Relaxed structures: KLaTi2O6

One point defect at a time was put into KLaTi2O6: O vacancy (2-fold site); O vacancy (4-fold site). The perfect cell has 30 atoms. Its lattice was held, and the atoms relaxed.

KLaTi2O6 (C2/m), relaxed in r2SCAN+rVV10 (our DFT code):
{"group": "C2/m", "cell": {"a": 11.374, "b": 5.394, "c": 5.887, "beta": 111.85}, "sites": [["K", "2a", 0, 0, 0], ["La", "2d", 0, 0.5, 0.5], ["O", "4i", 0.1324, 0.5, 0.2617], ["O", "8j", 0.1465, 0.2528, 0.8219], ["Ti", "4i", 0.223, 0.5, 0.0795]]}

A neutral O vacancy (2-fold site) in KLaTi2O6 (C2/m), 30-atom cell, relaxed in HSE06 (our DFT code):
29
Lattice="3.4925 -2.7051 5.471 -2.1939 5.4101 5.4586 -5.6864 -8.1152 -0.0124" pbc="T T T"
K -5.541 -8.122 0.366
O -2.056 -4.057 0.932
O -4.745 -5.394 1.406
La -1.061 -2.786 2.707
O -3.14 -2.661 3.998
O -0.11 -4.065 4.479
O -5.812 -4.047 4.469
O -0.187 -1.434 4.497
O -5.827 -1.317 4.466
O -0.191 1.416 4.484
Ti -4.552 -2.696 4.997
K -2.381 -0.006 4.979
Ti 0.9 -0.002 5.161
K -2.128 -5.382 5.608
Ti -5.518 -5.385 5.877
Ti 0.201 -2.736 5.894
Ti -5.523 0 5.877
O -4.26 -6.743 6.425
O 1.469 -4.105 6.407
O -4.238 -4.007 6.411
O -4.255 -1.371 6.417
O 1.426 -1.364 6.461
O -1.211 -2.862 6.925
O -1.238 2.827 6.89
La -3.17 -2.686 8.119
La -3.3 -8.051 8.181
O 0.342 -0.093 9.453
O -2.345 -1.38 9.934
Ti -1.052 -0.015 10.467

A neutral O vacancy (2-fold site) in KLaTi2O6 (C2/m), 30-atom cell, relaxed in PBEsol (our DFT code):
29
Lattice="3.4753 -2.6941 5.4521 -2.191 5.3883 5.4448 -5.6664 -8.0824 -0.0073" pbc="T T T"
K -5.511 -8.098 0.388
O -2.038 -4.043 0.933
O -2.005 -1.388 0.944
O -4.749 -5.369 1.412
La -1.066 -2.777 2.697
O -3.115 -2.641 3.983
O -5.806 -4.034 4.454
O -0.124 -4.045 4.461
O -0.196 -1.407 4.473
O -0.198 1.389 4.458
Ti -4.537 -2.688 4.992
K -2.39 -0.007 4.951
Ti 0.895 -0.004 5.146
K -2.108 -5.347 5.631
Ti -5.509 -5.368 5.86
Ti 0.187 -2.721 5.874
Ti -5.515 0 5.86
O -4.229 -6.725 6.398
O -4.22 -3.997 6.405
O -4.235 -1.363 6.406
O 1.437 -1.349 6.431
O -1.23 -2.862 6.916
O -1.259 2.821 6.876
La -3.178 -2.671 8.104
La -3.293 -8.019 8.16
O 0.349 -0.103 9.415
O -2.35 -4.011 9.905
O -2.36 -1.367 9.904
Ti -1.052 -0.012 10.441

A neutral O vacancy (2-fold site) in KLaTi2O6 (C2/m), 30-atom cell, relaxed in r2SCAN (our DFT code):
29
Lattice="3.4974 -2.7066 5.4881 -2.2007 5.4133 5.478 -5.6981 -8.1199 -0.0101" pbc="T T T"
K -5.533 -8.132 0.41
O -2.05 -4.064 0.929
O -2.023 -1.397 0.948
O -4.766 -5.389 1.409
La -1.063 -2.803 2.716
O -3.143 -2.655 3.998
O -0.122 -4.067 4.505
O -5.832 -4.05 4.48
O -0.201 -1.424 4.516
O -0.2 1.4 4.491
K -2.413 -0.009 4.939
Ti -4.562 -2.7 5.01
Ti 0.906 -0.006 5.164
K -2.096 -5.38 5.722
Ti -5.53 -5.393 5.889
Ti 0.193 -2.735 5.921
Ti -5.538 0.001 5.893
O -4.257 -6.752 6.427
O -4.244 -4.014 6.428
O -4.259 -1.369 6.43
O 1.436 -1.36 6.472
O -1.248 2.825 6.909
O -1.225 -2.866 6.965
La -3.314 -8.053 8.208
La -3.206 -2.677 8.156
O 0.344 -0.092 9.477
O -2.353 -4.028 9.969
O -2.36 -1.372 9.971
Ti -1.056 -0.01 10.507

A neutral O vacancy (2-fold site) in KLaTi2O6 (C2/m), 30-atom cell, relaxed in r2SCAN+rVV10 (our DFT code):
29
Lattice="3.4884 -2.6972 5.469 -2.1984 5.3944 5.4611 -5.6867 -8.0916 -0.0079" pbc="T T T"
K -5.517 -8.106 0.427
O -2.026 -4.057 0.914
O -2.014 -1.393 0.955
O -4.75 -5.361 1.416
La -1.052 -2.814 2.708
O -3.147 -2.635 3.947
O -0.142 -4.059 4.512
O -5.829 -4.034 4.464
O -0.223 -1.422 4.514
O -0.219 1.389 4.478
K -2.447 -0.012 4.819
Ti 1.144 -5.4 5.014
Ti -4.55 -2.692 4.98
Ti 0.896 -0.01 5.139
K -2.053 -5.376 5.815
Ti -5.517 -5.372 5.87
Ti 0.183 -2.727 5.919
Ti -5.525 -0.001 5.872
O -4.244 -6.729 6.396
O -4.223 -4.001 6.396
O -4.238 -1.362 6.394
O 1.434 -1.356 6.45
O -1.237 2.831 6.9
O -1.219 -2.864 6.982
La -3.224 -2.653 8.137
La -3.311 -8.023 8.179
O 0.334 -0.075 9.429
O -2.361 -4.015 9.935
O -2.363 -1.363 9.943

A neutral O vacancy (2-fold site) in KLaTi2O6 (C2/m), 30-atom cell, relaxed in LDA (CP2K):
29
Lattice="3.4342 -2.6643 5.4309 -2.1817 5.3286 5.4341 -5.6159 -7.9929 0.0033" pbc="T T T"
K -5.454 -8.017 0.407
O -2.013 -4.004 0.92
O -1.979 -1.369 0.935
O -4.72 -5.307 1.412
La -1.06 -2.753 2.694
O -3.095 -2.584 3.964
O -0.215 1.364 4.448
O -5.772 -3.985 4.457
O -0.149 -4.004 4.471
O -0.218 -1.389 4.475
Ti -4.503 -2.655 4.977
K -2.375 -0.007 4.953
Ti 0.894 -0.007 5.109
K -2.064 -5.284 5.706
Ti -5.466 -5.31 5.844
Ti 0.169 -2.69 5.866
Ti -5.484 0.001 5.852
O -4.176 -6.647 6.353
O -4.18 -3.956 6.376
O -4.204 -1.343 6.38
O 1.433 -1.338 6.386
O -1.237 -2.837 6.911
O -1.256 2.796 6.851
La -3.289 -7.933 8.141
La -3.191 -2.633 8.098
O 0.321 -0.123 9.378
O -2.364 -3.97 9.892
O -2.379 -1.343 9.899
Ti -1.063 -0.012 10.415

A neutral O vacancy (4-fold site) in KLaTi2O6 (C2/m), 30-atom cell, relaxed in HSE06 (our DFT code):
29
Lattice="3.4925 -2.7051 5.471 -2.1939 5.4101 5.4586 -5.6864 -8.1152 -0.0124" pbc="T T T"
K -5.616 -8.101 0.226
Ti -3.297 -5.414 0.516
O -2.021 -4.028 0.972
O -4.797 -5.501 1.405
La -1.066 -2.735 2.716
O -3.145 -2.551 3.938
O -3.151 -8.135 4.034
O -0.154 -4.07 4.493
O -5.808 -3.999 4.454
O -0.139 -1.381 4.494
O -0.133 1.398 4.484
Ti 1.122 -5.43 5.026
Ti -4.508 -2.709 5
Ti 1.108 -0.002 5.034
K -2.333 -0.007 5.085
K -2.099 -5.453 5.693
Ti -5.492 -5.38 5.872
Ti 0.16 -2.717 5.904
O -4.271 -6.776 6.422
O 1.432 -4.082 6.416
O -4.211 -4.045 6.423
O -4.281 -1.392 6.43
O 1.393 -1.326 6.457
O -1.262 -2.771 6.895
O -1.216 2.814 6.876
La -3.31 -8.078 8.189
La -3.316 -2.668 8.186
O 0.33 -0.049 9.48
O -2.307 -1.461 9.964

A neutral O vacancy (4-fold site) in KLaTi2O6 (C2/m), 30-atom cell, relaxed in PBEsol (our DFT code):
29
Lattice="3.4753 -2.6941 5.4521 -2.191 5.3883 5.4448 -5.6664 -8.0824 -0.0073" pbc="T T T"
K -5.593 -8.061 0.228
Ti -3.288 -5.382 0.53
O -2.012 -4.011 0.989
O -4.802 -5.475 1.413
La -1.054 -2.716 2.71
O -3.12 -2.53 3.911
O -3.128 -8.109 4.02
O -5.801 -3.979 4.437
O -0.167 -4.056 4.479
O -0.159 -1.372 4.483
O -0.151 1.39 4.466
Ti 1.116 -5.41 5.017
Ti -4.485 -2.714 4.982
K -2.345 -0.005 5.048
Ti 1.101 -0.004 5.023
K -2.087 -5.436 5.697
Ti -5.481 -5.358 5.852
Ti 0.148 -2.71 5.888
O -4.253 -6.745 6.412
O 1.436 -4.06 6.404
O -4.181 -4.032 6.402
O -4.277 -1.388 6.405
O 1.392 -1.323 6.445
O -1.282 -2.775 6.891
O -1.231 2.821 6.863
La -3.314 -2.653 8.164
La 2.353 0.038 8.176
O 0.336 -0.062 9.447
O -2.308 -1.462 9.932

A neutral O vacancy (4-fold site) in KLaTi2O6 (C2/m), 30-atom cell, relaxed in r2SCAN (our DFT code):
29
Lattice="3.4974 -2.7066 5.4881 -2.2007 5.4133 5.478 -5.6981 -8.1199 -0.0101" pbc="T T T"
K -5.622 -8.107 0.248
Ti -3.305 -5.412 0.524
O -2.023 -4.032 0.98
O -4.821 -5.507 1.412
La -1.063 -2.736 2.726
O -3.142 -2.547 3.942
O -3.152 -8.142 4.048
O -0.16 -4.076 4.51
O -5.828 -3.996 4.469
O -0.149 -1.378 4.512
O -0.141 1.397 4.498
Ti 1.123 -5.434 5.046
Ti -4.513 -2.717 5.012
K -2.35 -0.004 5.084
Ti 1.108 -0.003 5.052
K -2.097 -5.458 5.731
Ti -5.506 -5.382 5.889
Ti 0.156 -2.72 5.925
O -4.279 -6.776 6.444
O -4.213 -4.051 6.44
O 1.438 -4.08 6.439
O -4.295 -1.392 6.442
O 1.397 -1.33 6.48
O -1.277 -2.781 6.923
O -1.229 2.827 6.899
La -3.326 -8.08 8.219
La -3.327 -2.666 8.215
O 0.335 -0.057 9.512
O -2.317 -1.462 9.999

A neutral O vacancy (4-fold site) in KLaTi2O6 (C2/m), 30-atom cell, relaxed in r2SCAN+rVV10 (our DFT code):
29
Lattice="3.4884 -2.6972 5.469 -2.1984 5.3944 5.4611 -5.6867 -8.0916 -0.0079" pbc="T T T"
K -5.594 -8.079 0.299
Ti -3.298 -5.396 0.527
O -2.009 -4.024 0.975
O -4.813 -5.492 1.414
La -1.06 -2.734 2.718
O -3.141 -2.534 3.916
O -3.149 -8.105 4.026
O -0.168 -4.066 4.499
O -5.828 -3.975 4.458
O -0.155 -1.373 4.497
O -0.151 1.392 4.482
Ti 1.12 -5.416 5.028
Ti -4.506 -2.705 4.991
K -2.355 -0.005 5.045
Ti 1.102 -0.002 5.031
K -2.095 -5.445 5.71
Ti -5.5 -5.361 5.873
Ti 0.155 -2.71 5.908
O -4.273 -6.75 6.423
O 1.438 -4.066 6.419
O -4.201 -4.038 6.414
O -4.282 -1.388 6.423
O 1.397 -1.326 6.458
O -1.277 -2.773 6.908
O -1.229 2.829 6.886
La -3.326 -8.043 8.194
La -3.321 -2.664 8.192
O 0.329 -0.062 9.47
O -2.32 -1.458 9.97

A neutral O vacancy (4-fold site) in KLaTi2O6 (C2/m), 30-atom cell, relaxed in LDA (CP2K):
29
Lattice="3.4342 -2.6643 5.4309 -2.1817 5.3286 5.4341 -5.6159 -7.9929 0.0033" pbc="T T T"
K -5.531 -7.975 0.281
Ti -3.262 -5.328 0.537
O -1.984 -3.976 0.98
O -4.771 -5.436 1.41
La -1.045 -2.691 2.707
O -3.104 -2.47 3.891
O -3.106 -8.013 4.013
O -5.77 -3.922 4.445
O -0.185 -4.019 4.482
O -0.179 -1.354 4.486
O -0.173 1.375 4.468
Ti 1.098 -5.356 5.004
Ti -4.451 -2.675 4.968
K -2.336 -0.004 5.037
Ti 1.081 -0.002 5.006
K -2.082 -5.385 5.673
Ti -5.446 -5.29 5.845
Ti 0.136 -2.682 5.876
O -4.221 -6.663 6.39
O -4.138 -3.99 6.368
O 1.425 -4.014 6.373
O -4.237 -1.371 6.384
O 1.378 -1.311 6.414
O -1.236 2.825 6.848
O -1.284 -2.758 6.879
La -3.297 -2.636 8.15
La 2.311 0.045 8.151
O 0.314 -0.086 9.417
O -2.317 -1.447 9.926
